Relaxed point defects in ZnSnAsP (Cc)

Each is one defect in a periodic cell, named by the atoms that it adds and removes. Nearby atoms may have rearranged, and its site needn't be the most stable one. Unless it was free, the lattice is the bulk crystal's, which may come from another functional.

One interstitial As atom (As13P12Sn12Zn12, charge +3), loosely relaxed in r2SCAN+rVV10:
49
Lattice="8.1086 4.0547 -5.7448 4.0547 -8.1094 5.7456 -4.0547 -8.1094 -5.7456" pbc="T T T"
As 3.965 -4.955 -10.085
Zn 2.032 -5.177 -8.62
Sn 6.07 -5.07 -8.597
As 6.041 -7.263 -7.166
P 2.198 -7.023 -7.178
As 2.055 -3.104 -7.242
P 6.217 -2.992 -7.19
As 6.047 0.878 -7.166
Sn 0.087 -7.13 -5.819
Zn 4.052 -6.893 -5.756
Sn 4.193 -3.018 -5.678
Zn 8.023 -2.973 -5.694
P -0.057 -9.224 -4.425
P 8.459 -9.182 -4.428
As 4.137 -8.999 -4.295
P 4.265 -5.111 -4.282
P 8.292 -1.093 -4.32
As 4.045 -0.864 -4.279
As 0.008 -5.088 -4.249
As 8.084 -4.923 -4.239
Sn 2.167 -13.229 -2.963
Zn 1.683 -9.116 -3.036
Sn 6.482 -9.022 -2.942
Sn 2.197 -5.077 -2.882
Zn 10.125 -1.154 -2.853
Zn 2.094 -1.145 -2.853
Sn 6.23 -0.983 -2.879
Zn -1.979 -5.156 -2.825
Zn 6.111 -5.113 -2.814
As 3.78 -9.426 -1.72
P 2.161 -3.019 -1.451
As 1.967 0.886 -1.473
P 2.188 -11.166 -1.429
As 1.99 -7.233 -1.365
P 6.248 -7.001 -1.427
As 6.056 -3.115 -1.417
P 10.295 -2.984 -1.424
Zn 4.044 -3.007 -0.062
Zn 0.013 -15.132 -0.028
Sn 0.07 -11.074 0.043
Zn 8.131 -7.015 0
Sn 0.103 -3.08 -0.001
Sn 8.222 -3.109 -0.002
Sn 4.223 -7.077 0.118
Zn 4.188 -11.209 0.228
P 8.298 -5.159 1.425
P 4.247 -9.207 1.494
As 3.994 -4.898 1.481
Sn 2.154 -9.129 2.915

One interstitial As atom (As13P12Sn12Zn12, charge -1), loosely relaxed in r2SCAN+rVV10:
49
Lattice="8.1086 4.0547 -5.7448 4.0547 -8.1094 5.7456 -4.0547 -8.1094 -5.7456" pbc="T T T"
As 3.973 -4.943 -10.04
Zn 2.022 -5.036 -8.583
As 6.086 -7.196 -7.186
P 2.132 -6.898 -7.217
As 2.069 -3.085 -7.156
P 6.211 -2.937 -7.15
As 6.1 0.93 -7.172
Zn 4.07 -6.972 -5.866
Sn 0.118 -7.082 -5.713
Zn 8.05 -2.877 -5.681
Sn 4.183 -3.005 -5.648
As 3.094 -9.256 -5.186
P 4.241 -5.17 -4.359
P 0.133 -9.168 -4.259
P 8.428 -9.184 -4.346
As 8.122 -4.953 -4.319
As 0.033 -4.907 -4.297
As 4.058 -0.826 -4.268
P 8.244 -1.039 -4.246
As 4.281 -8.059 -3.433
Zn 6.12 -5.291 -2.954
Sn 2.14 -13.128 -2.891
Sn -1.97 -9.053 -2.869
Sn 2.197 -5.019 -2.853
Zn 2.073 -1.062 -2.856
Zn 2.026 -9.165 -2.789
Sn 6.476 -9.03 -2.785
Zn -1.915 -5.134 -2.844
Sn 6.189 -0.955 -2.785
As 5.981 -3.275 -1.6
P 2.24 -11.061 -1.453
P 10.342 -2.989 -1.454
P 2.225 -2.931 -1.419
As 2.015 0.935 -1.429
As 1.924 -7.118 -1.33
P 6.415 -6.944 -1.313
Sn 8.19 -3.282 -0.166
Zn 0.043 -15.126 0.007
Sn 0.165 -11.152 -0.022
Zn 4.121 -11.031 -0.023
Sn 4.224 -7.101 -0.039
Sn 0.145 -3.046 0.02
Zn 4.13 -2.938 0.01
Zn 8.257 -6.957 0.104
P 4.276 -9.174 1.411
As 4.021 -4.951 1.432
P 8.302 -5.12 1.496
Sn 2.21 -9.097 2.839
Zn 2.045 -5.157 2.885

One interstitial As atom (As13P12Sn12Zn12, charge -3), loosely relaxed in r2SCAN+rVV10:
49
Lattice="8.1086 4.0547 -5.7448 4.0547 -8.1094 5.7456 -4.0547 -8.1094 -5.7456" pbc="T T T"
As 4.044 -4.644 -10.091
Zn 2.112 -5.017 -8.566
Zn 6.066 -1.107 -8.587
As 5.945 -7.108 -7.307
P 2.233 -6.967 -7.226
P 6.295 -2.977 -7.081
As 6.151 0.892 -7.095
Sn 0.158 -7.074 -5.779
Sn 4.148 -3.075 -5.756
Zn 4.092 -6.946 -5.748
Sn 8.226 1.031 -5.506
P 8.226 -1.246 -4.368
P 0.186 -9.122 -4.299
As 4.113 -8.949 -4.332
P 4.231 -5.114 -4.252
As -0.067 -4.953 -4.273
As 4.016 -0.916 -4.298
As 8.049 -4.917 -4.156
As 8.33 -7.371 -3.962
P 8.286 -10.332 -3.836
Sn 2.276 -13.073 -2.992
Zn 2.126 -9.139 -2.927
Sn -1.926 -8.996 -2.896
Sn 6.343 -9.026 -2.938
Zn 2.027 -1.141 -2.866
Sn 6.209 -0.992 -2.874
Zn 10.024 -1.044 -2.908
Sn 2.128 -5.006 -2.844
Sn 10.205 -5.006 -2.751
Zn 6.08 -5.07 -2.731
P 2.242 -11.014 -1.555
As 2.119 0.954 -1.566
P 10.29 -2.881 -1.457
As 2.031 -7.193 -1.426
P 2.128 -2.963 -1.383
As 5.951 -11.181 -1.33
P 6.193 -6.999 -1.341
As 6.02 -3.074 -1.326
Sn 0.102 -12.052 -0.638
Zn 0.119 -14.671 -0.36
Zn 0.047 -7.164 0
Zn 8.156 -7.019 -0.021
Sn 8.27 -3.011 0.005
Zn 4.007 -2.902 0.049
Zn 3.974 -11.043 0.065
Sn 4.158 -7.094 0.082
P 8.405 -5.12 1.372
P 4.143 -9.176 1.509
As 4.012 -4.911 1.48

One interstitial As atom (As13P12Sn12Zn12, charge +2, atomic moments summing to 0.6 μB), relaxed in r2SCAN+rVV10:
49
Lattice="8.1086 4.0547 -5.7448 4.0547 -8.1094 5.7456 -4.0547 -8.1094 -5.7456" pbc="T T T"
As 3.941 -5.257 -9.886
Zn 1.88 -5.122 -8.55
As 6.036 -7.171 -7.222
As -1.954 -7.078 -7.162
P 2.256 -7 -7.204
As 1.992 -3.117 -7.18
P 6.215 -2.906 -7.131
Zn 7.529 -11.804 -5.877
Sn 0.279 -7.057 -5.702
Zn 4.109 -6.945 -5.745
Sn 4.133 -2.999 -5.704
As -2.766 -6.637 -4.834
As 4.002 -8.963 -4.358
P 0.169 -9.139 -4.293
P 4.211 -5.092 -4.316
As 0.028 -4.874 -4.284
As 7.976 -4.922 -4.344
P 8.222 -1.155 -4.28
As 3.94 -0.837 -4.246
P 8.355 -8.776 -4.136
Sn 2.074 -13.008 -2.883
Zn 2.057 -9.117 -2.873
Sn 6.127 -9.08 -2.878
Zn 6.047 -5.129 -2.855
Sn 6.149 -0.973 -2.869
Sn -1.887 -9.018 -2.844
Sn 2.184 -4.988 -2.848
Zn 1.93 -1.122 -2.833
Zn -1.855 -5.007 -2.689
P 10.057 -2.971 -1.564
P 6.202 -7 -1.452
P 2.228 -10.972 -1.44
As 1.981 -7.149 -1.428
As 5.938 -3.128 -1.445
P 2.155 -2.935 -1.386
As 10.059 -7.096 -1.332
Sn 0.104 -11.02 -0.128
Zn 4.089 -10.997 0.019
Sn 4.144 -7.076 0.001
Zn 0.005 -7.005 0
Zn 8.02 -6.988 0.035
Sn 0.092 -3.199 0.004
Sn 8.069 -3.044 0.001
Zn 4.024 -2.892 0.04
P 8.192 -5.111 1.442
As 3.979 -4.913 1.427
P 4.163 -9.138 1.453
Sn 2.032 -9.126 2.784
Zn 2.021 -5.085 2.844

One interstitial As atom (As13P12Sn12Zn12, charge -2, atomic moments summing to 0.5 μB), loosely relaxed in r2SCAN+rVV10:
49
Lattice="8.1086 4.0547 -5.7448 4.0547 -8.1094 5.7456 -4.0547 -8.1094 -5.7456" pbc="T T T"
As 4.042 -4.592 -10.076
Zn 2.113 -5.057 -8.584
Zn 6.087 -1.158 -8.551
As 5.982 -7.106 -7.29
P 2.25 -6.988 -7.226
As 6.11 0.907 -7.158
P 6.296 -2.996 -7.069
As 1.876 -3.174 -7.015
Sn 0.167 -7.087 -5.789
Zn 4.11 -6.946 -5.749
Sn 4.155 -3.074 -5.737
Sn 8.211 1.059 -5.57
P 8.24 -1.198 -4.375
P 0.176 -9.133 -4.314
As 4.101 -8.954 -4.331
P 4.227 -5.117 -4.253
As -0.076 -4.981 -4.266
As 4.019 -0.906 -4.3
As 8.06 -4.878 -4.167
As 8.283 -7.32 -3.919
P 8.24 -10.249 -3.799
Sn 2.294 -13.091 -2.995
Zn 2.103 -9.139 -2.95
Sn -1.918 -9 -2.898
Zn 2.031 -1.129 -2.865
Sn 6.218 -1 -2.884
Zn 10.051 -1.029 -2.922
Sn 6.223 -9.149 -2.803
Sn 2.125 -5.004 -2.843
Zn 6.075 -5.07 -2.749
P 2.273 -11.012 -1.578
P 10.294 -2.854 -1.454
As 2.108 0.955 -1.548
As 2.032 -7.198 -1.445
P 6.198 -7.021 -1.381
P 2.143 -2.956 -1.39
As 6.028 -3.081 -1.339
Sn 0.154 -12.022 -0.622
Zn 0.113 -14.631 -0.34
Zn 0.075 -7.116 -0.008
Zn 8.143 -7.032 -0.033
Sn 8.265 -3.012 -0.001
Zn 4.021 -2.918 0.043
Zn 3.944 -11.059 0.097
Sn 4.156 -7.099 0.059
P 8.409 -5.128 1.352
P 4.154 -9.174 1.498
As 4.035 -4.926 1.471
Sn 2.116 -9.016 2.978

One interstitial Sn atom (As12P12Sn13Zn12, charge +4), loosely relaxed in r2SCAN+rVV10:
49
Lattice="8.1086 4.0547 -5.7448 4.0547 -8.1094 5.7456 -4.0547 -8.1094 -5.7456" pbc="T T T"
As 4.001 -4.892 -10.051
Zn 2.048 -5.273 -8.681
Zn 5.976 -1.04 -8.603
As 6.125 -7.16 -7.197
P 2.049 -7.133 -7.243
P 6.207 -2.896 -7.18
As 6.047 0.923 -7.175
As 2.036 -3.526 -6.93
Zn 3.821 -6.724 -5.911
Zn 8.072 -2.862 -5.751
Zn 8.068 -10.981 -5.724
Sn 0.01 -7.139 -5.743
Sn 4.233 -3.037 -5.654
Sn 6.068 -7.183 -4.375
As 8.075 -4.961 -4.387
P 0.116 -9.205 -4.317
P 8.135 -9.052 -4.322
As -0.161 -4.988 -4.31
P 8.249 -1.028 -4.307
As 3.94 -0.876 -4.275
As 4.112 -9.089 -4.151
P 4.106 -5.108 -4.193
Sn 2.156 -13.231 -2.96
Zn 1.963 -9.103 -2.896
Sn -1.945 -9 -2.882
Sn 6.16 -1.07 -2.935
Zn 10.107 -1.146 -2.893
Sn 1.957 -5.036 -2.798
Zn 1.956 -1.091 -2.842
Zn 6.045 -5.084 -2.709
Sn 6.19 -9.515 -2.525
P 2.449 -11.077 -1.67
P 10.29 -2.955 -1.453
As 1.94 -7.212 -1.397
P 6.231 -7.213 -1.399
P 2.147 -2.948 -1.436
As 6.027 -3.133 -1.35
Sn 0.438 -11.072 -0.266
Sn 4.103 -7.114 0.021
Zn 8.162 -7.01 -0.001
Sn 8.265 -3.079 -0.02
Sn 0.09 -3.001 0.007
Zn 3.972 -2.98 0.031
Zn 4.046 -11.074 0.078
P 4.167 -9.191 1.428
P 8.291 -5.147 1.401
As 3.997 -4.952 1.44
Sn 2.125 -9.1 2.902
As 5.972 -7.196 4.316

One interstitial Sn atom (As12P12Sn13Zn12, charge +2), loosely relaxed in r2SCAN+rVV10:
49
Lattice="8.1086 4.0547 -5.7448 4.0547 -8.1094 5.7456 -4.0547 -8.1094 -5.7456" pbc="T T T"
As 4.008 -4.936 -10.086
Zn 2.025 -5.216 -8.715
Zn 6.048 -1.117 -8.615
As 6.104 -7.194 -7.256
P 2.006 -7.072 -7.302
P 6.25 -2.971 -7.185
As 6.061 0.876 -7.201
As 2.026 -3.417 -7.062
Zn 3.787 -6.975 -5.914
Zn 8.094 -11.028 -5.755
Sn 0.011 -7.154 -5.768
Sn 4.221 -3.085 -5.733
Sn 6.022 -7.034 -4.405
P 0.126 -9.215 -4.33
P 8.245 -9.152 -4.334
As 4.036 -9.086 -4.293
P 4.132 -5.138 -4.254
As -0.104 -5.005 -4.32
As 8.133 -4.951 -4.334
P 8.257 -1.073 -4.325
As 3.976 -0.93 -4.333
Sn 2.158 -13.221 -2.961
Zn 2.002 -9.176 -2.926
Sn -1.943 -9.061 -2.907
Zn 2.011 -1.128 -2.876
Sn 6.161 -1.033 -2.947
Sn 2.022 -5.076 -2.835
Sn 6.216 -9.385 -2.678
Zn 6.134 -5.011 -2.63
P 2.41 -11.097 -1.622
P 2.156 -2.987 -1.452
P 10.29 -2.984 -1.462
As 1.927 0.886 -1.474
As 1.969 -7.248 -1.434
P 6.24 -7.128 -1.393
As 6.008 -3.045 -1.34
Sn 0.404 -11.149 -0.199
Zn 4.09 -11.105 0.042
Sn 4.132 -7.141 0.001
Zn 8.165 -7.055 -0.023
Zn 0.01 -6.981 -0.004
Sn 0.098 -3.052 -0.008
Sn 8.239 -3.099 -0.039
Zn 3.976 -2.981 0.029
P 4.214 -9.221 1.415
P 8.267 -5.174 1.361
As 4.002 -4.978 1.422
Zn 2.014 -5.208 2.845
Sn 2.178 -9.127 2.882

One interstitial Sn atom (As12P12Sn13Zn12, charge +3, atomic moments summing to 0.6 μB), loosely relaxed in r2SCAN+rVV10:
49
Lattice="8.1086 4.0547 -5.7448 4.0547 -8.1094 5.7456 -4.0547 -8.1094 -5.7456" pbc="T T T"
As 3.995 -4.908 -10.057
Zn 2.022 -5.235 -8.689
Zn 6.001 -1.071 -8.602
P 2.018 -7.098 -7.266
As 6.112 -7.162 -7.213
P 6.218 -2.926 -7.176
As 6.05 0.905 -7.177
As 2.024 -3.468 -6.978
Zn 3.813 -6.822 -5.927
Zn 8.074 -10.996 -5.726
Sn 0.007 -7.134 -5.744
Sn 4.224 -3.053 -5.679
Zn 8.083 -2.882 -5.741
Sn 6.03 -7.118 -4.379
P 0.119 -9.199 -4.317
P 8.175 -9.096 -4.311
As -0.136 -4.987 -4.3
As 8.093 -4.944 -4.35
P 8.251 -1.044 -4.299
As 3.954 -0.898 -4.292
As 4.067 -9.078 -4.209
P 4.119 -5.121 -4.217
Sn 2.149 -13.21 -2.944
Zn 1.968 -9.122 -2.89
Sn -1.949 -9.019 -2.89
Sn 6.155 -1.05 -2.929
Zn 10.115 -1.133 -2.878
Sn 1.989 -5.046 -2.808
Zn 1.979 -1.097 -2.845
Zn 6.078 -5.05 -2.662
Sn 6.187 -9.447 -2.578
P 2.424 -11.07 -1.628
As 1.947 -7.213 -1.4
P 6.225 -7.161 -1.381
P 2.144 -2.957 -1.434
P 10.284 -2.96 -1.445
As 6.014 -3.087 -1.333
Sn 0.419 -11.103 -0.208
Sn 4.108 -7.115 0.026
Zn 8.158 -7.032 -0.002
Sn 8.248 -3.082 -0.015
Sn 0.09 -3.023 0.012
Zn 3.969 -2.968 0.036
Zn 4.065 -11.08 0.08
P 4.183 -9.192 1.439
P 8.266 -5.157 1.39
As 3.994 -4.95 1.444
Sn 2.142 -9.106 2.905
As 5.972 -7.196 4.306

One interstitial Sn atom (As12P12Sn13Zn12, charge +1, atomic moments summing to 0.6 μB), relaxed in r2SCAN+rVV10:
49
Lattice="8.1086 4.0547 -5.7448 4.0547 -8.1094 5.7456 -4.0547 -8.1094 -5.7456" pbc="T T T"
As 4.006 -4.901 -10.077
Zn 2.026 -5.226 -8.7
Zn 5.962 -1.121 -8.577
P 2.045 -7.087 -7.28
As 6.182 -7.174 -7.246
P 6.22 -2.963 -7.151
As 6.057 0.896 -7.198
As 1.975 -3.532 -6.929
Zn 3.871 -6.989 -5.914
Sn 0.007 -7.118 -5.789
Zn 8.085 -10.978 -5.74
Sn 4.202 -3.148 -5.679
Zn 8.113 -2.915 -5.736
P 0.098 -9.185 -4.366
Sn 6.186 -7.169 -4.431
As 8.138 -4.963 -4.361
As 4.066 -9.075 -4.318
P 8.158 -9.122 -4.288
As -0.204 -5.011 -4.291
P 8.261 -1.062 -4.31
As 3.979 -0.955 -4.321
P 4.151 -5.208 -4.224
Sn 2.177 -13.164 -2.99
Zn 1.985 -9.073 -3.001
Sn -1.941 -9.045 -2.89
Sn 1.995 -5.021 -2.879
Zn 1.997 -1.085 -2.874
Sn 6.16 -1.054 -2.926
Zn 6.105 -5.1 -2.67
Sn 6.172 -9.535 -2.605
P 2.563 -10.988 -1.786
As 1.942 -7.191 -1.456
P 2.132 -2.952 -1.452
P 10.283 -2.965 -1.453
P 6.215 -7.208 -1.393
As 6.011 -3.112 -1.369
Sn 0.609 -11.166 -0.255
Sn 4.115 -7.125 -0.018
Zn 8.14 -7.094 -0.037
Sn 8.228 -3.107 -0.03
Sn 0.086 -3.034 0.012
Zn 3.979 -2.97 0.001
Zn 4.033 -11.102 0.085
P 8.284 -5.21 1.34
P 4.19 -9.196 1.42
As 3.999 -4.958 1.411
Sn 2.151 -9.101 2.883
Zn 2.022 -5.171 2.866
As 5.968 -7.161 4.26

Zn in place of one P atom (As12P11Sn12Zn13, charge -1), loosely relaxed in r2SCAN+rVV10:
48
Lattice="8.1086 4.0547 -5.7448 4.0547 -8.1094 5.7456 -4.0547 -8.1094 -5.7456" pbc="T T T"
As 3.986 -4.881 -10.049
Zn 1.992 -5.075 -8.579
As 6.008 -7.143 -7.248
P 2.176 -6.986 -7.198
As 6.038 0.857 -7.203
As 1.937 -3.107 -7.14
P 6.312 -3.047 -7.056
Zn 4.066 -7.012 -5.757
Sn 4.145 -3.085 -5.76
Sn 0.125 -7.065 -5.73
As 8.096 -5.103 -4.377
Zn 8.555 -9.317 -4.253
P 0.146 -9.157 -4.333
As 4.015 -8.983 -4.304
P 4.281 -5.143 -4.313
As -0.001 -4.932 -4.258
P 8.25 -1.077 -4.305
As 4.022 -0.907 -4.331
Sn 6.298 -9.118 -2.961
Sn 2.156 -13.057 -2.931
Zn 2.034 -9.138 -2.91
Sn -1.916 -9.049 -2.889
Zn 6.16 -5.17 -2.872
Sn 2.207 -5.017 -2.893
Zn 2.046 -1.109 -2.899
Sn 6.177 -0.969 -2.871
Zn 10.127 -1.034 -2.883
Zn -1.832 -5.3 -2.733
P 2.189 -10.999 -1.51
P 6.224 -7.048 -1.452
As 6.051 -3.149 -1.461
P 10.238 -2.962 -1.508
As 2.075 0.964 -1.527
As 2.006 -7.168 -1.433
P 2.172 -2.944 -1.426
Zn 0.036 -15.354 -0.282
Sn 0.099 -11.382 -0.116
Zn 4.014 -11.062 0.006
Sn 4.185 -7.104 -0.013
Zn 8.096 -7.009 -0.027
Sn 0.082 -3.04 0
Sn 8.201 -3.012 0.005
Zn 4.069 -2.934 -0.007
Zn 0.082 -7.06 0.088
P 4.211 -9.182 1.431
P 8.278 -5.12 1.393
As 4.008 -4.938 1.426
Sn 2.114 -9.151 2.824

Zn in place of one P atom (As12P11Sn12Zn13, charge -3), loosely relaxed in r2SCAN+rVV10:
48
Lattice="8.1086 4.0547 -5.7448 4.0547 -8.1094 5.7456 -4.0547 -8.1094 -5.7456" pbc="T T T"
As 4.016 -4.933 -10.097
Zn 2.053 -5.099 -8.588
Zn 6.098 -1.135 -8.438
As 6.086 -7.155 -7.2
P 2.174 -7 -7.17
As 1.964 -3.113 -7.154
P 6.294 -3.003 -7.111
As 6.068 0.905 -7.148
Sn 0.057 -7.08 -5.771
Zn 4.108 -7.033 -5.757
Sn 4.167 -3.103 -5.775
Zn 8.602 -9.395 -4.419
As 8.059 -4.969 -4.389
As 4.036 -0.924 -4.35
P 0.133 -9.161 -4.345
As 4.094 -8.984 -4.273
P 4.287 -5.149 -4.309
As -0.14 -4.951 -4.267
P 8.281 -1.089 -4.281
Zn 2.058 -9.153 -2.954
Sn 6.489 -9.133 -3.015
Sn 2.149 -5.032 -2.97
Sn 2.14 -13.095 -2.894
Sn -1.938 -9.072 -2.887
Zn 6.159 -5.173 -2.85
Zn 2.04 -1.14 -2.939
Sn 6.188 -0.975 -2.867
Zn 10.144 -1.062 -2.827
As 2.009 0.883 -1.561
P 2.151 -10.997 -1.52
As 1.995 -7.17 -1.467
P 2.168 -2.981 -1.457
P 10.276 -3.002 -1.495
P 6.224 -7.061 -1.444
As 6.068 -3.144 -1.433
Zn -0.002 -15.178 -0.13
Zn 3.996 -11.081 -0.027
Sn 4.174 -7.106 -0.026
Zn 0.058 -7.006 0.04
Zn 8.094 -6.981 -0.015
Sn 0.115 -3.059 0.043
Sn 8.248 -3 0.016
Zn 4.057 -2.943 -0.019
Sn 0.137 -11.311 0.065
P 4.169 -9.196 1.415
P 8.28 -5.108 1.427
As 3.999 -4.945 1.435
Sn 2.061 -9.132 2.827

Zn in place of one P atom (As12P11Sn12Zn13, charge -2, atomic moments summing to 0.5 μB), loosely relaxed in r2SCAN+rVV10:
48
Lattice="8.1086 4.0547 -5.7448 4.0547 -8.1094 5.7456 -4.0547 -8.1094 -5.7456" pbc="T T T"
As 3.996 -4.921 -10.083
Zn 2.026 -5.081 -8.584
As 6.048 -7.148 -7.23
P 2.18 -6.988 -7.183
As 6.05 0.875 -7.185
As 1.952 -3.104 -7.147
P 6.303 -3.027 -7.091
Sn 0.091 -7.072 -5.755
Zn 4.092 -7.023 -5.757
Sn 4.16 -3.093 -5.769
As 8.085 -5.045 -4.378
Zn 8.548 -9.383 -4.345
P 0.138 -9.159 -4.341
As 4.052 -8.983 -4.287
P 4.285 -5.145 -4.311
As -0.062 -4.944 -4.262
P 8.263 -1.092 -4.3
As 4.031 -0.916 -4.337
Sn 6.378 -9.103 -2.97
Sn 2.151 -13.077 -2.913
Zn 2.043 -9.152 -2.933
Sn -1.935 -9.061 -2.898
Zn 6.161 -5.165 -2.863
Sn 2.181 -5.023 -2.928
Zn 2.045 -1.115 -2.914
Zn 10.13 -1.05 -2.856
Sn 6.186 -0.968 -2.868
Zn -1.926 -5.25 -2.732
P 2.171 -11.001 -1.51
As 2.001 -7.172 -1.453
P 10.263 -2.982 -1.501
As 2.04 0.927 -1.541
P 6.224 -7.04 -1.434
As 6.063 -3.143 -1.447
P 2.169 -2.96 -1.443
Zn 0.022 -15.239 -0.181
Sn 0.114 -11.355 -0.025
Zn 4.009 -11.073 -0.008
Sn 4.174 -7.104 -0.014
Zn 8.102 -6.995 -0.015
Sn 0.094 -3.058 0.015
Sn 8.23 -3.005 0.007
Zn 4.063 -2.938 -0.016
Zn 0.069 -7.047 0.061
P 4.194 -9.189 1.425
P 8.282 -5.111 1.41
As 4.003 -4.938 1.431
Sn 2.094 -9.14 2.83

Zn in place of one As atom (As11P12Sn12Zn13, charge -2, atomic moments summing to 0.5 μB), relaxed in r2SCAN+rVV10:
48
Lattice="8.1086 4.0547 -5.7448 4.0547 -8.1094 5.7456 -4.0547 -8.1094 -5.7456" pbc="T T T"
As 3.924 -4.897 -9.968
Zn 1.872 -5.209 -8.592
Zn 6.059 -1.122 -8.575
As 6.018 -7.175 -7.189
P 2.169 -7.035 -7.167
Zn 1.885 -3.26 -7.165
As 6.064 0.93 -7.176
P 6.261 -2.957 -7.123
Sn 4.05 -3.083 -5.84
Zn 8.121 -11.016 -5.706
Sn 0.083 -7.128 -5.748
Zn 4.054 -6.964 -5.721
P 0.11 -9.214 -4.319
P 8.275 -9.114 -4.331
As 4.039 -8.95 -4.317
P 4.274 -5.113 -4.288
As -0.073 -5.003 -4.263
As 8.104 -4.922 -4.305
P 8.264 -1.041 -4.297
As 4.062 -0.92 -4.332
Sn 2.103 -13.137 -2.891
Zn 2.039 -9.177 -2.924
Sn -1.949 -9.043 -2.851
Zn 6.124 -5.163 -2.85
Sn 2.172 -5.042 -2.915
Zn 2.063 -1.096 -2.925
Sn 6.178 -0.991 -2.863
Sn 6.219 -9.255 -2.819
Zn 10.135 -1.093 -2.848
P 2.147 -11.049 -1.48
P 6.255 -7.059 -1.496
P 2.173 -2.963 -1.467
As 1.965 0.904 -1.457
As 2.009 -7.191 -1.446
As 6.051 -3.158 -1.425
P 10.282 -2.958 -1.407
Zn 4.005 -11.199 -0.047
Sn 0.102 -11.132 -0.024
Sn 4.212 -7.175 -0.049
Zn 0.043 -6.967 0.008
Zn 8.09 -7.033 -0.027
Sn 0.116 -2.995 0.023
Zn 4.042 -2.984 -0.01
Sn 8.198 -3.015 0.033
P 4.232 -9.283 1.363
P 8.199 -5.15 1.384
As 3.989 -5.014 1.411
Sn 2.187 -9.081 2.857

Sn in place of one Zn atom (As12P12Sn13Zn11, charge +2), loosely relaxed in r2SCAN+rVV10:
48
Lattice="8.1086 4.0547 -5.7448 4.0547 -8.1094 5.7456 -4.0547 -8.1094 -5.7456" pbc="T T T"
As 4.001 -5.09 -9.952
Zn 1.932 -5.137 -8.565
As 6.027 -7.206 -7.179
P 2.184 -7.025 -7.189
As 1.98 -3.149 -7.167
P 6.228 -2.971 -7.162
As 6.012 0.898 -7.169
Sn 0.17 -7.108 -5.686
Zn 4.053 -6.988 -5.742
Sn 4.151 -3.072 -5.735
Zn 8.114 -2.95 -5.735
P 0.17 -9.209 -4.313
As 3.996 -8.994 -4.321
P 4.205 -5.14 -4.307
As -0.038 -4.94 -4.299
As 8.044 -4.948 -4.304
P 8.246 -1.092 -4.301
As 4.006 -0.906 -4.317
P 8.268 -9.105 -4.241
Sn 2.104 -13.089 -2.918
Zn 2.036 -9.194 -2.856
Zn 6.071 -5.164 -2.867
Sn 2.142 -5.059 -2.872
Zn 2.016 -1.182 -2.921
Sn 6.168 -0.988 -2.878
Sn -1.854 -9.09 -2.838
Sn 6.122 -9.101 -2.842
Zn -1.967 -5.168 -2.828
As 6.023 -3.153 -1.459
P 10.172 -2.974 -1.514
As 2.126 0.892 -1.536
P 2.184 -11.068 -1.437
As 1.972 -7.206 -1.43
P 6.222 -7.021 -1.44
P 2.183 -2.981 -1.441
Sn 0.035 -15.171 -0.006
Sn 0.099 -11.118 -0.038
Zn 4.054 -11.065 0.004
Sn 4.146 -7.122 -0.015
Zn 8.081 -7.023 0.005
Sn 0.103 -3.13 -0.049
Sn 8.138 -3.059 0.03
Zn 4.057 -2.952 -0.008
P 4.199 -9.194 1.42
P 8.24 -5.149 1.424
As 3.996 -4.957 1.409
Sn 2.125 -9.162 2.822
Zn 2.034 -5.098 2.84

Zn in place of one Sn atom (As24P24Sn23Zn25, charge -2), relaxed in r2SCAN+rVV10:
96
Lattice="-12.1636 0 -5.7461 0.0005 -8.1094 11.4906 0.0005 8.1094 11.4906" pbc="T T T"
Sn -10.051 -0.959 -2.866
As -6.115 0.895 -1.422
P -10.008 1.11 -1.425
Sn -12.148 0.983 -0.05
Zn -8.117 1.108 -0.008
Sn -3.956 1.065 0.06
P -12.017 -1.078 1.434
P -3.899 -1.081 1.432
As -8.146 -0.897 1.439
As -0.058 -0.888 1.441
P -7.954 2.961 1.447
Zn -6.02 2.969 2.831
Sn -10.042 -5.037 2.887
Zn -10.14 -1.102 2.87
Sn -5.964 -0.981 2.876
Zn -2.044 -1.022 2.93
Sn -10.047 3.066 2.858
As -2.069 1.049 4.197
As -6.123 -3.154 4.312
P -10 -2.959 4.317
P -1.882 -2.941 4.305
As -10.178 0.9 4.309
P -5.925 1.104 4.305
As -6.115 4.945 4.327
P -9.991 5.145 4.308
Zn -0.002 -2.944 5.746
Sn -7.997 0.976 5.74
Zn -3.981 1.079 5.688
Sn -3.882 5.03 5.701
Zn -8.106 5.15 5.745
Sn -12.066 -3.145 5.797
Sn -3.951 -3.069 5.756
Zn -8.113 -2.971 5.75
Sn -12.067 5.052 5.757
P -3.903 -5.153 7.185
As -8.16 -4.959 7.201
As -0.045 -4.948 7.182
P -7.971 -1.099 7.187
As -4.096 -0.892 7.179
P -3.908 2.949 7.161
P -12.026 2.954 7.176
As -8.152 3.146 7.183
As -0.046 3.154 7.158
P -7.971 7.016 7.187
P -12.127 -5.151 7.257
Zn -10.205 -5.158 8.579
Sn -5.981 -5.052 8.628
Zn -2.027 -5.146 8.64
Zn -6.079 -1.11 8.614
Sn -10.057 -0.997 8.623
Sn -1.924 -1.008 8.628
Zn -10.143 2.957 8.615
Zn -2.026 2.953 8.599
Sn -5.965 3.066 8.609
Zn -6.076 7.022 8.612
P -1.886 1.091 10.05
As -10.177 4.964 10.049
P -5.938 5.149 10.05
P -1.884 -7.012 10.074
As -10.194 -3.165 10.061
As -2.076 -3.155 10.085
P -5.931 -2.966 10.057
As -6.125 0.898 10.056
P -9.995 1.092 10.058
As -2.072 4.952 10.05
Zn 0 -6.953 11.529
Sn -8.014 -3.079 11.487
Zn -4.08 -3.042 11.547
Sn -12.072 0.982 11.504
Sn -3.951 0.965 11.507
Zn -8.112 1.087 11.497
Zn -0.004 1.074 11.491
Sn -8.01 5.041 11.498
Zn -4.055 5.165 11.492
P -12.025 -1.099 12.936
P -3.903 -1.117 12.931
As -8.144 -0.91 12.933
As -0.054 -0.92 12.92
P -7.967 2.958 12.931
As -4.088 3.155 12.92
As -3.97 -4.951 13.04
Zn -1.89 -4.998 14.363
Zn -2.025 -1.165 14.402
Zn -10.138 -1.093 14.363
Sn -5.972 -1.003 14.376
Zn -6.074 2.957 14.358
Sn -1.927 3.073 14.387
P -1.873 -3.07 15.731
As -10.185 0.898 15.807
As -2.069 0.885 15.792
P -5.939 1.094 15.799
Zn -0.067 -2.937 17.204
Sn -8.013 0.991 17.245
Zn -4.052 1.089 17.237
As -4.099 -0.922 18.66
Sn -1.943 -0.967 20.123
